Relaxed structures: Ca(OH)2 on SiH

In the stack, the two sheets are strained by up to about 3% to share a cell.

The stack (Ca13H50O26Si24), relaxed in r2SCAN+rVV10:
113
Lattice="13.1394 0 0 -6.5697 11.379 0 0 0 23.5319" pbc="T T F"
H 0 0 6.985
H 3.282 1.896 6.986
H 9.856 1.896 6.984
H 0 3.794 6.988
H 6.568 3.793 6.983
H -3.283 5.693 6.982
H 3.283 5.689 6.984
H 0.001 7.586 6.988
H 6.57 7.586 6.987
H -3.284 9.483 6.988
H 3.286 9.481 6.987
H 0.001 11.377 6.982
Si 0 0 8.478
Si 3.282 1.896 8.478
Si 9.857 1.895 8.476
Si 0 3.793 8.48
Si 6.568 3.794 8.474
Si -3.282 5.694 8.474
Si 3.282 5.69 8.476
Si 0.001 7.586 8.481
Si 6.57 7.588 8.48
Si -3.285 9.483 8.481
Si 3.286 9.481 8.479
Si -0.001 11.375 8.473
Si 2.189 -0.001 9.239
Si 8.759 0 9.225
Si -1.093 1.896 9.235
Si 5.475 1.894 9.218
Si 2.19 3.793 9.237
Si 8.761 3.796 9.213
Si -1.095 5.69 9.237
Si 5.472 5.69 9.227
Si -4.38 7.586 9.236
Si 2.19 7.585 9.24
Si -1.095 9.482 9.237
Si 5.475 9.484 9.239
H 8.78 0.003 10.716
H -1.088 1.906 10.728
H 5.479 1.873 10.707
H 2.187 3.787 10.731
H 8.754 3.812 10.701
H -1.099 5.698 10.731
H 5.455 5.683 10.719
H 2.192 7.584 10.734
H 8.75 7.591 10.73
H -1.088 9.478 10.731
H 5.476 9.486 10.734
H -4.38 11.374 10.734
H 11.425 0.749 12.343
H 1.826 1.631 12.338
H -0.7 4.252 12.34
H 2.838 5.133 12.34
H -3.223 6.878 12.343
H 0.309 7.756 12.338
H 3.847 8.631 12.338
H 7.386 9.507 12.338
H -2.22 10.384 12.341
H 5.362 2.517 12.36
H 8.905 3.369 12.365
H 6.384 6.009 12.351
H 1.31 11.256 12.353
O 11.426 0.748 13.307
O 1.825 1.63 13.302
O 5.362 2.512 13.324
O 8.903 3.374 13.328
O -0.699 4.251 13.303
O 2.838 5.133 13.304
O 6.381 6.008 13.315
O -3.224 6.879 13.306
O 0.308 7.756 13.302
O 3.847 8.631 13.301
O 7.387 9.506 13.301
O -2.22 10.385 13.304
O 1.313 11.257 13.316
Ca 0.309 0.17 14.426
Ca 3.847 1.047 14.429
Ca 7.384 1.921 14.434
Ca 10.924 2.795 14.43
Ca 1.322 3.671 14.426
Ca 4.86 4.549 14.431
Ca 8.398 5.422 14.431
Ca -1.205 6.296 14.426
Ca 2.332 7.172 14.426
Ca 5.869 8.049 14.427
Ca -3.733 8.924 14.426
Ca -0.197 9.797 14.428
Ca 3.34 10.673 14.428
O 5.867 0.46 15.55
O -0.194 2.212 15.549
O 0.815 5.713 15.548
O 7.891 7.466 15.55
O -1.711 8.338 15.548
O 1.826 9.213 15.549
O 5.364 10.09 15.549
O -4.238 10.966 15.549
O 9.408 1.335 15.55
O 3.341 3.089 15.55
O 6.879 3.964 15.552
O -2.72 4.839 15.55
O 4.352 6.591 15.55
H 5.868 0.461 16.513
H 9.407 1.336 16.514
H -0.195 2.212 16.512
H 3.342 3.088 16.514
H 6.88 3.964 16.515
H -2.722 4.839 16.514
H 0.815 5.714 16.511
H 4.353 6.589 16.514
H 7.891 7.465 16.513
H -1.712 8.339 16.512
H 1.826 9.214 16.513
H 5.363 10.09 16.513
H -4.239 10.966 16.512
